Relaxed structures from a DFT study of an O vacancy in a stack of monoclinic HfO2(010) between W(110) electrodes with 5.6 more O per nm²

They can include metastable forms and reference structures, such as a clean host or a free molecule. Learned potentials proposed many of the starting structures, and made any amorphous part.

A periodic cell (Hf56O123W75), relaxed in HSE06:
254
Lattice="10.59 0 0 -1.6816 10.0883 0 -0.566 0.2273 30.3975" pbc="T T T"
W 8.014 2.141 -0.001
W 2.943 6.202 -0.001
W 5.68 6.906 0.013
W 10.466 0.094 0.131
W 2.518 0.922 0.052
W 2.671 3.534 0.075
W 0.263 5.53 0.1
W 3.048 8.857 0.081
W 6.389 0.495 2.14
W 4.448 7.898 2.146
W 9.099 1.164 2.219
W 3.957 2.51 2.237
W 6.649 3.179 2.171
W 9.35 3.847 2.22
W 1.448 4.516 2.245
W 4.182 5.204 2.197
W 6.884 5.872 2.177
W -1.008 6.551 2.209
W 7.158 8.561 2.19
W 1.989 9.893 2.204
W 1.212 1.841 2.265
W 1.692 7.202 2.256
W -0.723 9.236 2.257
W 5.158 1.503 4.392
W 7.86 2.167 4.434
W 2.698 3.515 4.435
W 5.423 4.189 4.422
W 8.133 4.865 4.448
W 2.96 6.205 4.412
W 5.668 6.876 4.419
W 8.376 7.546 4.45
W 3.217 8.907 4.418
W 5.919 9.563 4.427
W 10.311 0.148 4.462
W 2.42 0.824 4.455
W -0.031 2.85 4.453
W 0.236 5.53 4.497
W 0.49 8.218 4.456
W 3.906 2.501 6.613
W 6.638 3.193 6.642
W 4.177 5.178 6.631
W 2.024 9.905 6.633
W 6.37 0.472 6.676
W 9.104 1.162 6.688
W 1.202 1.829 6.65
W 9.346 3.853 6.731
W 1.449 4.512 6.664
W 6.902 5.866 6.666
W 1.752 7.228 6.685
W 4.415 7.878 6.66
W 7.14 8.559 6.68
W -0.755 9.206 6.719
W -1.006 6.524 6.763
W 2.415 0.794 8.803
W 5.138 1.59 8.795
W 5.322 4.207 8.78
W 2.901 6.114 8.836
W 5.551 6.935 8.761
W 0.626 8.259 8.756
W 5.872 9.604 8.79
W 10.32 0.156 8.87
W 7.779 2.139 8.868
W -0.003 2.865 8.939
W 2.667 3.409 8.867
W 0.384 5.513 8.947
W 8.026 4.828 8.972
W 8.223 7.524 9.027
W 3.154 8.962 9.08
O -0.464 7.164 10.108
O 4.92 8.356 10.202
O -0.766 4.485 10.294
O 4.684 5.764 10.424
O 5.127 0.639 10.649
O 7.835 0.77 10.611
O -0.262 1.535 10.618
O 7.799 3.369 10.586
O 8.224 8.942 10.577
O 1.796 5.906 10.703
O 7.718 6.213 10.718
O 2.012 8.489 10.827
O 2.403 0.646 10.889
O 3.087 3.374 10.911
Hf 6.458 2.086 11.451
Hf 1.465 2.277 11.514
Hf 5.978 7.164 11.582
Hf 0.697 7.28 11.807
Hf 9.322 0.163 11.957
Hf 8.438 4.769 11.996
Hf 3.186 5.025 11.999
Hf 2.232 10.086 12.143
O 6.67 3.855 12.676
O 1.444 3.975 12.747
O 6.143 8.898 12.692
O -0.727 6.262 12.976
O 4.634 6.34 13.002
O 5.382 1.282 13.143
O 0.127 1.365 13.102
O 0.706 8.89 13.099
O 8.045 1.339 13.205
O 2.742 1.42 13.249
O 7.207 6.251 13.184
O 1.965 6.374 13.256
O 3.398 8.878 13.435
O 4.063 3.927 13.573
O 9.364 3.897 13.595
O 8.722 8.939 13.65
Hf 5.028 9.97 14.136
Hf 1.335 0.156 14.169
Hf 0.538 4.941 14.213
Hf 5.802 4.903 14.188
Hf 8.406 7.171 14.51
Hf 3.283 7.235 14.644
Hf 4.093 2.195 14.675
Hf 9.325 2.174 14.684
O 5.82 3.212 15.342
O 5.006 8.267 15.318
O 0.491 3.235 15.365
O 2.62 0.776 15.708
O 7.942 0.779 15.705
O 1.848 5.76 15.74
O 7.126 5.792 15.695
O -0.732 6.26 15.661
O 0.006 0.771 15.768
O 5.294 0.755 15.765
O 4.477 5.838 15.751
O 2.181 8.28 16.012
O 7.688 8.239 16.117
O 3.178 3.18 16.196
O 8.451 3.24 16.159
Hf 6.719 2.133 16.831
Hf 5.91 7.185 16.821
Hf 1.417 2.173 16.863
Hf 0.718 7.091 16.976
Hf 3.215 4.915 17.249
Hf 2.313 9.994 17.218
Hf 8.429 4.937 17.293
Hf 7.62 9.96 17.256
O 0.499 8.926 17.787
O 1.45 3.899 17.941
O 6.748 3.892 17.933
O 5.895 8.919 17.9
O 0.133 1.259 18.29
O 5.431 1.263 18.28
O -0.689 6.248 18.283
O 4.615 6.302 18.273
O 2.786 1.239 18.357
O 8.073 1.259 18.367
O 1.975 6.323 18.363
O 7.252 6.327 18.37
O 4.094 3.867 18.747
O 9.351 3.852 18.748
O 3.213 8.902 18.687
O 8.506 8.922 18.765
Hf -0.339 9.962 19.425
Hf 4.964 9.973 19.417
Hf 0.493 4.868 19.473
Hf 5.805 4.918 19.453
Hf 4.061 2.134 19.866
Hf 9.336 2.121 19.882
Hf 3.246 7.207 19.879
Hf 8.516 7.197 19.885
O 0.48 3.152 20.517
O 5.787 3.181 20.529
O -0.306 8.21 20.464
O 4.968 8.241 20.502
O 1.797 5.806 20.843
O 2.631 0.736 20.863
O 7.924 0.741 20.891
O 7.087 5.816 20.883
O -0.013 0.731 20.984
O 5.282 0.745 20.96
O -0.851 5.791 20.961
O 4.449 5.809 20.956
O 3.116 3.184 21.294
O 8.423 3.185 21.328
O 2.316 8.245 21.328
O 7.63 8.237 21.374
Hf 1.418 2.1 22.046
Hf 0.592 7.166 22.023
Hf 5.89 7.2 22.049
Hf 6.713 2.127 22.05
Hf 3.158 4.913 22.428
Hf 8.452 4.921 22.471
Hf 2.338 9.968 22.47
Hf 7.61 9.965 22.512
O 1.427 3.861 23.065
O 6.724 3.866 23.114
O 0.581 8.906 23.121
O 5.874 8.926 23.142
O 0.131 1.217 23.546
O 2.785 1.269 23.483
O 5.43 1.251 23.509
O -0.709 6.319 23.467
O 1.959 6.319 23.466
O 4.601 6.324 23.476
O 8.067 1.259 23.576
O 7.245 6.32 23.551
O 9.354 3.842 23.882
O 4.085 3.88 23.859
O 3.242 8.909 23.933
O 8.491 8.9 24.006
Hf 0.501 4.91 24.563
Hf 5.814 4.948 24.593
Hf -0.34 9.894 24.618
Hf 4.939 9.947 24.684
Hf 3.976 2.183 25.038
Hf 9.275 2.15 25.118
Hf 3.262 7.162 25.05
Hf 8.52 7.175 25.148
O 0.394 3.202 25.655
O 5.628 3.301 25.756
O 4.946 8.23 25.792
O -0.382 8.254 25.84
O 2.569 0.749 25.948
O 1.848 5.786 25.915
O 7.135 5.779 26.047
O 7.828 0.769 26.119
O -0.799 5.771 26.072
O 4.496 5.799 26.144
O 5.189 0.889 26.284
O 2.944 3.208 26.377
O 8.198 3.262 26.386
O 2.275 8.312 26.404
O -0.2 0.857 26.506
O 7.505 8.257 26.597
Hf 0.784 7.008 27.17
Hf 5.958 6.99 27.245
Hf 1.199 2.339 27.345
Hf 6.567 2.354 27.283
Hf 2.047 10.005 27.471
Hf 3.499 4.699 27.73
Hf 8.841 4.781 27.739
Hf 7.35 9.952 27.713
O -0.528 3.183 28.3
O 2.32 1.048 28.443
O 2.427 6.345 28.407
O 1.906 3.807 28.508
O -0.248 5.947 28.493
O 4.813 3.053 28.561
O 1.027 8.576 28.626
O 7.479 1.066 28.651
O 7.293 3.725 28.72
O 5.052 5.789 28.712
O 7.638 6.353 28.665
O 5.732 8.473 28.681
O -1.805 9.018 29.047
O 3.4 10.259 29.058
W -0.534 2.994 30.283
W -0.104 8.482 30.348
W 5.428 9.823 30.278
W 4.592 1.782 30.365
W 4.833 4.403 30.371
W 7.588 5.05 30.392
W 7.867 7.689 30.389

A periodic cell (Hf56O123W75), relaxed in HSE06:
254
Lattice="10.59 0 0 -1.6816 10.0883 0 -0.566 0.2273 30.3975" pbc="T T T"
W 2.958 6.196 -0.001
W 5.69 6.898 0.016
W 10.476 0.093 0.144
W 2.529 0.922 0.053
W 2.68 3.527 0.081
W 0.275 5.533 0.104
W 3.061 8.854 0.083
W 6.409 0.49 2.147
W 9.115 1.16 2.224
W 3.973 2.504 2.243
W 6.669 3.175 2.174
W 9.369 3.842 2.223
W 4.2 5.196 2.203
W 6.902 5.866 2.179
W -0.992 6.547 2.213
W 4.463 7.891 2.152
W 7.17 8.556 2.191
W 2.005 9.884 2.209
W 1.229 1.836 2.275
W 1.465 4.511 2.253
W 1.709 7.194 2.26
W -0.709 9.232 2.261
W 5.179 1.493 4.398
W 7.881 2.159 4.442
W 2.719 3.507 4.443
W 5.443 4.179 4.423
W 2.98 6.197 4.419
W 5.688 6.867 4.427
W 3.237 8.899 4.423
W 5.939 9.554 4.435
W 10.33 0.142 4.47
W 2.441 0.817 4.46
W -0.013 2.842 4.459
W 8.152 4.859 4.452
W 0.256 5.521 4.501
W 8.396 7.539 4.453
W 0.511 8.209 4.462
W 3.933 2.488 6.622
W 6.663 3.181 6.646
W 4.201 5.163 6.64
W 2.052 9.892 6.638
W 6.397 0.46 6.685
W 9.126 1.152 6.707
W 1.227 1.82 6.656
W 9.369 3.839 6.74
W 1.47 4.5 6.673
W 6.928 5.853 6.665
W 1.775 7.216 6.696
W 4.443 7.862 6.677
W 7.17 8.554 6.689
W -0.73 9.2 6.721
W -0.985 6.515 6.763
W 2.436 0.785 8.808
W 5.169 1.569 8.807
W 5.339 4.196 8.781
W 2.935 6.084 8.844
W 5.599 6.916 8.762
W 0.662 8.254 8.773
W 5.892 9.593 8.806
W 10.359 0.155 8.89
W 7.777 2.139 8.891
W 2.685 3.39 8.892
W 0.013 2.855 8.957
W 8.07 4.803 8.993
W 0.407 5.5 8.958
W 8.255 7.5 9.014
W 3.19 8.937 9.075
O -0.451 7.144 10.093
O 4.961 8.315 10.193
O -0.755 4.47 10.278
O 4.72 5.725 10.364
O 8.225 8.95 10.513
O 7.867 0.749 10.577
O -0.231 1.512 10.642
O 7.802 3.369 10.606
O 5.167 0.625 10.653
O 1.815 5.871 10.668
O 7.714 6.206 10.689
O 2.446 0.666 10.843
O 2.007 8.472 10.761
O 3.058 3.337 10.911
Hf 6.526 2.034 11.528
Hf 1.461 2.205 11.636
Hf 5.985 7.135 11.664
Hf 0.706 7.23 11.809
Hf 9.353 0.103 12.014
Hf 3.176 4.973 12.04
Hf 8.421 4.788 12.052
Hf 2.223 10.074 12.141
O 6.672 3.841 12.702
O 6.074 8.893 12.655
O 1.456 3.944 12.764
O 0.669 8.877 12.949
O -0.7 6.206 12.958
O 4.637 6.309 12.978
O 5.371 1.27 13.142
O 0.137 1.266 13.153
O 8.018 1.316 13.153
O 7.244 6.25 13.194
O 1.982 6.343 13.226
O 2.737 1.34 13.271
O 3.344 8.868 13.441
O 9.382 3.813 13.531
O 8.578 8.922 13.515
O 4.06 3.901 13.564
Hf 0.499 4.915 14.237
Hf 5.801 4.905 14.221
Hf 4.99 9.958 14.159
Hf -0.372 9.973 14.298
Hf 8.498 7.236 14.637
Hf 9.338 2.132 14.683
Hf 4.049 2.173 14.697
Hf 3.224 7.239 14.677
O 5.789 3.203 15.341
O 4.976 8.25 15.296
O 0.468 3.206 15.354
O 2.616 0.765 15.745
O 7.925 0.755 15.676
O 1.755 5.824 15.709
O 4.413 5.833 15.741
O 7.058 5.794 15.713
O -0.883 5.882 15.738
O 5.282 0.748 15.762
O -0.027 0.763 15.8
O 8.429 3.205 16.144
O 7.617 8.238 16.137
O 2.237 8.283 16.083
O 3.127 3.213 16.167
Hf 6.71 2.138 16.822
Hf 0.515 7.223 16.774
Hf 5.868 7.184 16.818
Hf 1.404 2.159 16.851
Hf 8.429 4.943 17.252
Hf 3.134 4.955 17.261
Hf 2.303 9.995 17.253
Hf 7.61 9.966 17.272
O 1.419 3.894 17.928
O 6.716 3.88 17.923
O 0.542 8.942 17.881
O 5.87 8.928 17.903
O 0.127 1.27 18.309
O 5.422 1.276 18.288
O -0.727 6.322 18.267
O 4.579 6.32 18.273
O 2.776 1.277 18.373
O 8.071 1.268 18.365
O 1.93 6.337 18.358
O 7.221 6.325 18.367
O 4.063 3.893 18.739
O 9.351 3.887 18.734
O 3.219 8.931 18.726
O 8.499 8.935 18.769
Hf 0.49 4.941 19.409
Hf 5.792 4.929 19.419
Hf -0.338 9.975 19.426
Hf 4.959 9.98 19.418
Hf 3.206 7.205 19.843
Hf 4.052 2.159 19.854
Hf 9.347 2.162 19.865
Hf 8.504 7.199 19.862
O 0.48 3.201 20.507
O 5.777 3.204 20.526
O -0.344 8.241 20.502
O 4.954 8.252 20.507
O 2.627 0.756 20.877
O 7.921 0.763 20.897
O 1.779 5.82 20.855
O 7.072 5.827 20.883
O -0.024 0.772 20.999
O 5.277 0.771 20.973
O -0.864 5.813 20.955
O 4.432 5.825 20.952
O 3.113 3.202 21.303
O 8.413 3.207 21.325
O 2.299 8.258 21.328
O 7.61 8.253 21.369
Hf 1.406 2.136 22.019
Hf 6.706 2.147 22.029
Hf 0.579 7.186 22.004
Hf 5.874 7.216 22.017
Hf 3.151 4.938 22.413
Hf 8.444 4.944 22.451
Hf 2.33 9.983 22.454
Hf 7.605 9.982 22.491
O 1.427 3.879 23.074
O 6.724 3.88 23.119
O 0.585 8.917 23.132
O 5.872 8.938 23.146
O 2.78 1.282 23.492
O 5.431 1.271 23.523
O -0.715 6.341 23.475
O 1.955 6.336 23.48
O 4.598 6.345 23.481
O 0.128 1.24 23.557
O 8.065 1.273 23.578
O 7.243 6.335 23.556
O 4.088 3.903 23.861
O 9.354 3.866 23.88
O 3.244 8.93 23.94
O 8.493 8.922 24.007
Hf 0.505 4.935 24.546
Hf 5.816 4.967 24.576
Hf -0.336 9.914 24.599
Hf 4.946 9.957 24.659
Hf 3.984 2.2 25.015
Hf 3.261 7.177 25.038
Hf 9.285 2.174 25.088
Hf 8.523 7.189 25.128
O 0.395 3.228 25.656
O 5.63 3.328 25.769
O -0.383 8.275 25.848
O 4.944 8.25 25.807
O 1.847 5.803 25.927
O 2.556 0.781 25.963
O 7.826 0.791 26.121
O -0.799 5.793 26.082
O 7.136 5.801 26.052
O 4.494 5.819 26.15
O 5.185 0.916 26.301
O 2.954 3.23 26.374
O 8.211 3.277 26.388
O 2.272 8.328 26.413
O -0.195 0.883 26.516
O 7.498 8.28 26.601
Hf 0.777 7.027 27.157
Hf 5.953 7.006 27.23
Hf 1.229 2.35 27.309
Hf 6.582 2.358 27.257
Hf 2.05 10.023 27.46
Hf 3.507 4.713 27.721
Hf 8.855 4.792 27.732
Hf 7.369 9.976 27.687
O -0.509 3.189 28.311
O 2.433 6.348 28.419
O 2.318 1.052 28.456
O 1.929 3.796 28.517
O -0.236 5.958 28.501
O 4.82 3.059 28.591
O 1.043 8.584 28.646
O 7.493 1.069 28.655
O 7.312 3.718 28.731
O 5.065 5.788 28.715
O 7.654 6.351 28.675
O 5.747 8.456 28.725
O -1.801 9.031 29.047
O 3.411 10.255 29.063
W -0.516 2.997 30.28
W -0.097 8.481 30.345
W 5.431 9.828 30.281
W 4.612 1.771 30.374
W 7.47 2.365 30.387
W 4.847 4.398 30.373
W 7.602 5.051 30.392
W 7.882 7.685 30.382
